Relaxed surfaces of Mn3Si2P6O25 (R-3c)

Miller indices refer to the conventional cell with roughly a = 7.9 Å, c = 49.8 Å. A slab's termination, or an adsorbate's site, needn't be the most stable one. Unless it was free, the lattice is the bulk crystal's, which may come from another functional.

A (0001) slab with H added as an adsorbate (1 H, 12 Mn, 100 O, 24 P and 8 Si atoms, net moment 1 μB), relaxed in r2SCAN+U with the first 45 atoms held:
145
Lattice="7.9184 0 0 0 13.7152 0 0 0 31.1449" pbc="T T F"
Mn 0.002 13.688 6.249
O 1.866 0.154 6.809
O 6.842 1.505 6.8
O 7.144 11.989 6.826
O 2.865 8.092 6.886
O 3.372 5.653 7.043
O 5.507 7.07 7.01
O 1.476 4.294 8.086
O 2.883 10.291 8.109
P 2.381 0.081 8.225
P 6.676 2.009 8.211
O 6.866 3.567 8.161
O 7.51 6.079 8.208
O 5.408 10.93 8.234
P 6.827 11.601 8.248
O 3.633 12.839 8.192
P 2.904 4.937 8.304
P 2.689 8.728 8.256
P 6.221 6.947 8.378
O 2.752 1.465 8.711
O 5.299 1.665 8.731
O 3.871 3.828 8.671
Si 0.029 4.614 8.748
O 6.61 8.34 8.799
O 1.294 8.438 8.781
O 7.855 10.613 8.76
Si 3.939 11.351 8.76
O 7.784 1.524 9.173
O 6.682 12.811 9.196
O 1.413 13.087 9.198
O 3.772 8.328 9.271
O 5.348 6.188 9.37
O 2.657 5.917 9.464
Mn 3.96 2.333 9.83
Mn 0 9.152 9.899
Mn 0.01 0.008 10.272
O 0.045 4.572 10.342
Mn 3.925 6.872 10.425
O 3.883 11.356 10.353
O 4.075 0.81 10.937
O 2.581 2.981 10.945
O 5.208 3.225 10.94
O 0.1 7.614 11
O 6.54 9.845 10.997
O 1.263 10.003 10.994
O 6.543 0.56 11.386
O 1.169 0.937 11.4
O 0.227 12.268 11.418
O 2.581 7.466 11.515
O 5.102 7.839 11.452
O 4.183 5.465 11.586
Si 0.024 4.569 11.937
Si 3.934 11.441 11.945
P 5.163 0.493 11.977
P 1.798 2.167 11.994
P 4.953 4.258 12.047
P 5.735 9.061 12.045
P 0.963 11.108 12.028
P 1.181 7.329 12.054
O 4.783 12.742 12.447
O 0.708 3.199 12.501
O 6.415 4.655 12.509
O 0.861 5.852 12.516
O 4.657 10.105 12.549
O 2.409 11.527 12.529
O 5.225 1.412 13.194
O 2.585 1.66 13.199
O 6.511 8.514 13.236
O 0.118 10.684 13.224
O 4.136 3.805 13.251
O 1.219 8.256 13.26
Mn 3.977 2.285 14.323
Mn 7.893 9.146 14.33
O 4.128 0.766 15.394
O 2.586 2.916 15.444
O 0.113 7.609 15.434
O 6.512 9.78 15.417
O 1.219 10.028 15.399
O 5.228 3.154 15.452
O 0.709 1.373 16.134
O 2.407 6.769 16.124
O 4.665 8.178 16.096
O 0.858 12.434 16.131
O 6.413 13.638 16.125
O 4.776 5.54 16.184
P 4.951 0.312 16.594
P 1.796 2.406 16.646
P 0.962 7.188 16.63
P 5.734 9.227 16.606
P 1.183 10.96 16.603
Si 0.021 0.005 16.701
P 5.159 4.078 16.664
Si 3.936 6.844 16.696
O 2.58 10.826 17.143
O 4.188 12.817 17.054
O 1.163 3.634 17.241
O 0.227 6.023 17.234
O 5.093 10.442 17.199
O 6.538 4.021 17.261
O 5.205 1.346 17.702
O 2.578 1.591 17.695
O 4.071 3.763 17.703
O 1.259 8.289 17.666
O 6.54 8.446 17.655
O 0.099 10.679 17.656
Mn 3.933 11.424 18.233
O 0.033 0.013 18.295
O 3.901 6.919 18.29
Mn 0.009 4.566 18.373
Mn 3.958 2.237 18.807
Mn 7.904 9.151 18.759
O 2.647 12.387 19.168
O 5.348 12.091 19.279
O 1.414 5.199 19.447
O 3.77 9.968 19.392
O 7.783 3.046 19.473
O 6.687 5.472 19.462
O 5.297 2.908 19.906
O 2.746 3.099 19.93
Si 3.945 6.92 19.88
O 7.849 7.677 19.888
O 1.293 9.847 19.887
O 6.618 9.95 19.874
Si 0.026 13.674 19.887
O 3.87 0.749 19.966
P 6.227 11.345 20.292
P 2.895 13.363 20.335
P 6.671 2.558 20.427
P 2.381 4.484 20.416
P 6.828 6.689 20.404
O 5.404 7.35 20.423
P 2.687 9.536 20.393
O 7.525 12.207 20.428
O 1.47 0.297 20.545
O 6.858 1.001 20.482
O 3.637 5.433 20.453
O 2.875 7.972 20.516
O 3.347 12.645 21.586
O 5.576 11.3 21.683
H 4.684 11.761 21.735
O 6.834 3.062 21.842
O 1.863 4.411 21.833
O 7.147 6.3 21.827
O 2.9 10.13 21.777
Mn 7.916 4.594 22.365

A (0001) slab with H added as an adsorbate (1 H, 12 Mn, 100 O, 24 P and 8 Si atoms, net moment 1 μB), relaxed in r2SCAN+U with the first 45 atoms held:
145
Lattice="7.9184 0 0 0 13.7152 0 0 0 31.1449" pbc="T T F"
Mn 0.002 13.688 6.249
O 1.866 0.154 6.809
O 6.842 1.505 6.8
O 7.144 11.989 6.826
O 2.865 8.092 6.886
O 3.372 5.653 7.043
O 5.507 7.07 7.01
O 1.476 4.294 8.086
O 2.883 10.291 8.109
P 2.381 0.081 8.225
P 6.676 2.009 8.211
O 6.866 3.567 8.161
O 7.51 6.079 8.208
O 5.408 10.93 8.234
P 6.827 11.601 8.248
O 3.633 12.839 8.192
P 2.904 4.937 8.304
P 2.689 8.728 8.256
P 6.221 6.947 8.378
O 2.752 1.465 8.711
O 5.299 1.665 8.731
O 3.871 3.828 8.671
Si 0.029 4.614 8.748
O 6.61 8.34 8.799
O 1.294 8.438 8.781
O 7.855 10.613 8.76
Si 3.939 11.351 8.76
O 7.784 1.524 9.173
O 6.682 12.811 9.196
O 1.413 13.087 9.198
O 3.772 8.328 9.271
O 5.348 6.188 9.37
O 2.657 5.917 9.464
Mn 3.96 2.333 9.83
Mn 0 9.152 9.899
Mn 0.01 0.008 10.272
O 0.045 4.572 10.342
Mn 3.925 6.872 10.425
O 3.883 11.356 10.353
O 4.075 0.81 10.937
O 2.581 2.981 10.945
O 5.208 3.225 10.94
O 0.1 7.614 11
O 6.54 9.845 10.997
O 1.263 10.003 10.994
O 6.543 0.562 11.39
O 1.168 0.938 11.398
O 0.227 12.268 11.417
O 2.581 7.465 11.514
O 5.103 7.838 11.453
O 4.184 5.465 11.585
Si 0.023 4.571 11.937
Si 3.934 11.44 11.944
P 5.161 0.492 11.98
P 1.797 2.167 11.993
P 4.951 4.258 12.046
P 5.736 9.06 12.046
P 0.964 11.109 12.027
P 1.181 7.33 12.054
O 4.784 12.741 12.446
O 0.708 3.2 12.501
O 6.413 4.654 12.51
O 0.859 5.853 12.517
O 4.657 10.103 12.548
O 2.41 11.528 12.527
O 5.218 1.405 13.202
O 2.582 1.657 13.199
O 4.129 3.802 13.244
O 6.513 8.517 13.238
O 0.119 10.687 13.223
O 1.221 8.259 13.258
Mn 3.967 2.288 14.323
Mn 7.898 9.151 14.33
O 4.098 0.773 15.416
O 2.574 2.932 15.43
O 5.21 3.182 15.448
O 0.122 7.619 15.435
O 6.517 9.792 15.412
O 1.235 10.027 15.393
O 0.706 1.381 16.133
O 2.416 6.773 16.123
O 4.643 8.237 16.136
O 0.823 12.438 16.08
O 6.394 13.681 16.098
O 4.788 5.581 16.174
P 4.95 0.357 16.612
P 1.787 2.423 16.634
P 0.976 7.204 16.63
P 5.745 9.268 16.618
P 1.2 10.982 16.58
Si 0.004 0.007 16.669
P 5.152 4.115 16.653
Si 3.94 6.875 16.708
O 2.616 10.923 17.079
O 1.151 3.655 17.218
O 6.532 4.049 17.248
O 0.226 6.049 17.24
O 5.146 10.524 17.188
O 4.228 12.897 17.188
O 5.223 1.434 17.678
O 2.575 1.626 17.691
O 4.062 3.811 17.698
O 1.287 8.305 17.658
O 6.553 8.48 17.656
O 0.146 10.696 17.659
O 3.906 6.905 18.301
Mn 3.944 11.41 18.262
O 7.914 13.687 18.262
Mn 0.005 4.582 18.356
Mn 3.956 2.28 18.791
Mn 0.024 9.165 18.761
O 3.749 9.858 19.246
O 2.656 12.332 19.269
O 7.775 3.045 19.443
O 1.414 5.213 19.432
O 5.288 12.032 19.429
O 6.695 5.471 19.473
O 3.852 0.783 19.938
O 5.289 2.945 19.905
O 2.746 3.124 19.934
Si 3.943 6.944 19.893
O 7.87 7.672 19.872
O 1.311 9.851 19.899
O 6.646 9.935 19.855
Si 7.902 13.666 19.854
P 2.855 13.433 20.316
O 6.81 0.998 20.427
P 6.664 2.556 20.395
P 2.375 4.509 20.409
P 6.839 6.704 20.394
O 5.418 7.357 20.423
P 2.729 9.566 20.379
P 6.242 11.295 20.386
O 7.525 12.208 20.44
O 1.43 0.37 20.463
O 3.626 5.457 20.475
O 2.898 7.995 20.547
O 3.004 10.284 21.654
H 3.175 11.835 21.742
O 3.239 12.851 21.682
O 6.857 3.038 21.819
O 1.83 4.429 21.822
O 7.162 6.319 21.825
O 5.645 11.176 21.769
Mn 7.888 4.598 22.309

A (0001) slab with H added as an adsorbate (1 H, 12 Mn, 100 O, 24 P and 8 Si atoms, net moment 1 μB), relaxed in r2SCAN+U with the first 45 atoms held:
145
Lattice="7.9184 0 0 0 13.7152 0 0 0 31.1449" pbc="T T F"
Mn 0.002 13.688 6.249
O 1.866 0.154 6.809
O 6.842 1.505 6.8
O 7.144 11.989 6.826
O 2.865 8.092 6.886
O 3.372 5.653 7.043
O 5.507 7.07 7.01
O 1.476 4.294 8.086
O 2.883 10.291 8.109
P 2.381 0.081 8.225
P 6.676 2.009 8.211
O 6.866 3.567 8.161
O 7.51 6.079 8.208
O 5.408 10.93 8.234
P 6.827 11.601 8.248
O 3.633 12.839 8.192
P 2.904 4.937 8.304
P 2.689 8.728 8.256
P 6.221 6.947 8.378
O 2.752 1.465 8.711
O 5.299 1.665 8.731
O 3.871 3.828 8.671
Si 0.029 4.614 8.748
O 6.61 8.34 8.799
O 1.294 8.438 8.781
O 7.855 10.613 8.76
Si 3.939 11.351 8.76
O 7.784 1.524 9.173
O 6.682 12.811 9.196
O 1.413 13.087 9.198
O 3.772 8.328 9.271
O 5.348 6.188 9.37
O 2.657 5.917 9.464
Mn 3.96 2.333 9.83
Mn 0 9.152 9.899
Mn 0.01 0.008 10.272
O 0.045 4.572 10.342
Mn 3.925 6.872 10.425
O 3.883 11.356 10.353
O 4.075 0.81 10.937
O 2.581 2.981 10.945
O 5.208 3.225 10.94
O 0.1 7.614 11
O 6.54 9.845 10.997
O 1.263 10.003 10.994
O 6.544 0.563 11.388
O 1.167 0.937 11.392
O 0.226 12.268 11.418
O 2.58 7.465 11.517
O 5.102 7.838 11.457
O 4.184 5.465 11.587
Si 0.022 4.568 11.937
Si 3.937 11.442 11.944
P 5.163 0.493 11.977
P 1.796 2.165 11.989
P 4.949 4.256 12.048
P 5.737 9.062 12.047
P 0.966 11.11 12.027
P 1.179 7.329 12.057
O 4.787 12.742 12.446
O 0.708 3.197 12.5
O 6.412 4.649 12.513
O 0.856 5.851 12.517
O 4.659 10.105 12.549
O 2.412 11.531 12.526
O 5.222 1.412 13.195
O 2.583 1.645 13.189
O 4.123 3.798 13.244
O 6.515 8.521 13.24
O 0.13 10.688 13.228
O 1.218 8.25 13.268
Mn 3.962 2.277 14.315
Mn 7.898 9.156 14.336
O 4.121 0.753 15.389
O 2.542 2.897 15.415
O 5.208 3.151 15.44
O 6.518 9.803 15.409
O 1.213 10.039 15.433
O 0.087 7.633 15.451
O 4.74 5.549 16.099
O 2.389 6.819 16.124
O 4.665 8.199 16.081
O 0.812 12.442 16.131
O 0.646 1.381 16.17
O 6.37 13.596 16.186
P 4.92 0.335 16.618
P 1.756 2.418 16.632
P 5.136 4.106 16.628
P 0.947 7.227 16.646
P 5.707 9.278 16.587
P 1.147 10.98 16.631
Si 3.933 6.855 16.656
Si 7.905 13.714 16.74
O 5.021 10.523 17.069
O 1.139 3.665 17.208
O 6.512 4.082 17.228
O 2.522 10.895 17.218
O 4.095 12.911 17.159
O 0.219 6.061 17.254
O 5.205 1.414 17.672
O 2.556 1.618 17.674
O 4.046 3.806 17.672
O 1.224 8.331 17.68
O 6.477 8.532 17.691
O 0.053 10.705 17.682
O 3.946 6.861 18.248
Mn 3.95 11.442 18.248
O 0.046 13.684 18.336
Mn 7.91 4.583 18.359
Mn 3.94 2.279 18.769
Mn 7.858 9.184 18.795
O 5.408 12.044 19.213
O 3.819 9.851 19.277
O 7.755 3.047 19.423
O 1.396 5.199 19.446
O 2.733 12.289 19.395
O 6.68 5.473 19.474
Si 3.953 6.867 19.837
O 3.851 0.785 19.89
O 5.272 2.939 19.886
O 2.708 3.089 19.903
O 7.828 7.686 19.885
O 1.331 9.855 19.897
Si 7.909 13.666 19.931
O 6.631 9.953 19.974
P 2.738 9.471 20.286
P 6.649 2.586 20.4
P 2.362 4.472 20.406
O 3.637 5.394 20.428
P 6.816 6.692 20.412
O 5.384 7.335 20.423
O 2.848 7.909 20.42
P 6.156 11.344 20.379
P 2.895 13.445 20.383
O 6.83 1.029 20.469
O 7.453 12.238 20.541
O 1.449 0.308 20.572
O 3.036 10.128 21.645
O 5.364 11.334 21.651
O 6.825 3.101 21.806
O 1.861 4.401 21.827
O 7.143 6.318 21.836
H 4.095 12.329 21.801
O 3.327 12.986 21.784
Mn 7.917 4.61 22.382

A (0001) slab (12 Mn, 100 O, 24 P and 8 Si atoms), relaxed in r2SCAN+U with the first 45 atoms held:
144
Lattice="7.9184 0 0 0 13.7152 0 0 0 31.1449" pbc="T T F"
Mn 0.002 13.688 6.249
O 1.866 0.154 6.809
O 6.842 1.505 6.8
O 7.144 11.989 6.826
O 2.865 8.092 6.886
O 3.372 5.653 7.043
O 5.507 7.07 7.01
O 1.476 4.294 8.086
O 2.883 10.291 8.109
P 2.381 0.081 8.225
P 6.676 2.009 8.211
O 6.866 3.567 8.161
O 7.51 6.079 8.208
O 5.408 10.93 8.234
P 6.827 11.601 8.248
O 3.633 12.839 8.192
P 2.904 4.937 8.304
P 2.689 8.728 8.256
P 6.221 6.947 8.378
O 2.752 1.465 8.711
O 5.299 1.665 8.731
O 3.871 3.828 8.671
Si 0.029 4.614 8.748
O 6.61 8.34 8.799
O 1.294 8.438 8.781
O 7.855 10.613 8.76
Si 3.939 11.351 8.76
O 7.784 1.524 9.173
O 6.682 12.811 9.196
O 1.413 13.087 9.198
O 3.772 8.328 9.271
O 5.348 6.188 9.37
O 2.657 5.917 9.464
Mn 3.96 2.333 9.83
Mn 0 9.152 9.899
Mn 0.01 0.008 10.272
O 0.045 4.572 10.342
Mn 3.925 6.872 10.425
O 3.883 11.356 10.353
O 4.075 0.81 10.937
O 2.581 2.981 10.945
O 5.208 3.225 10.94
O 0.1 7.614 11
O 6.54 9.845 10.997
O 1.263 10.003 10.994
O 6.543 0.56 11.388
O 1.17 0.937 11.401
O 0.227 12.268 11.419
O 2.581 7.466 11.515
O 5.101 7.839 11.453
O 4.183 5.465 11.586
Si 0.024 4.569 11.937
Si 3.933 11.442 11.945
P 5.162 0.494 11.978
P 1.799 2.167 11.994
P 4.953 4.258 12.047
P 5.734 9.061 12.044
P 0.962 11.108 12.028
P 1.181 7.329 12.053
O 4.782 12.743 12.448
O 0.708 3.2 12.501
O 6.415 4.655 12.509
O 0.86 5.852 12.517
O 4.658 10.105 12.549
O 2.409 11.525 12.53
O 5.224 1.413 13.195
O 2.586 1.661 13.201
O 6.511 8.513 13.235
O 0.115 10.682 13.222
O 4.135 3.805 13.251
O 1.22 8.257 13.258
Mn 3.977 2.287 14.325
Mn 7.893 9.144 14.326
O 4.135 0.77 15.399
O 2.586 2.912 15.45
O 0.116 7.607 15.43
O 6.512 9.775 15.417
O 1.219 10.031 15.393
O 5.224 3.161 15.456
O 0.709 1.373 16.149
O 2.409 6.765 16.123
O 4.659 8.183 16.103
O 0.86 12.436 16.135
O 6.415 13.634 16.14
O 4.781 5.546 16.204
P 4.953 0.315 16.603
P 0.963 7.182 16.625
P 5.736 9.226 16.608
P 1.18 10.959 16.599
Si 0.024 0.004 16.713
P 1.799 2.406 16.657
P 5.162 4.08 16.673
Si 3.933 6.847 16.707
O 2.581 10.821 17.136
O 4.183 12.823 17.06
O 1.17 3.636 17.25
O 0.227 6.021 17.232
O 5.102 10.448 17.199
O 6.543 4.014 17.263
O 5.208 1.346 17.711
O 2.581 1.593 17.706
O 4.075 3.762 17.714
O 1.262 8.286 17.66
O 6.541 8.443 17.657
O 0.101 10.674 17.653
Mn 3.924 11.418 18.223
O 0.044 0.003 18.308
O 3.883 6.934 18.299
Mn 0.011 4.566 18.378
Mn 3.961 2.24 18.822
Mn 0 9.137 18.755
O 2.656 12.374 19.181
O 5.348 12.103 19.274
O 3.772 9.964 19.381
O 7.784 3.05 19.478
O 1.413 5.201 19.452
O 6.683 5.479 19.454
O 5.3 2.908 19.92
O 2.752 3.107 19.941
Si 3.938 6.939 19.891
O 7.855 7.678 19.896
O 1.294 9.852 19.873
O 6.608 9.95 19.855
Si 0.029 13.675 19.902
O 3.872 0.744 19.982
P 6.218 11.345 20.272
P 2.904 13.351 20.345
P 6.676 2.565 20.44
P 2.381 4.493 20.426
P 6.826 6.688 20.405
O 5.407 7.36 20.417
P 2.69 9.562 20.396
O 7.509 12.21 20.442
O 6.866 1.006 20.49
O 3.633 5.45 20.459
O 2.884 7.999 20.543
O 1.476 0.279 20.563
O 5.499 11.23 21.637
O 3.367 12.63 21.605
O 1.867 4.421 21.842
O 7.139 6.297 21.826
O 2.869 10.197 21.766
O 6.844 3.067 21.851
Mn 0.003 4.6 22.403
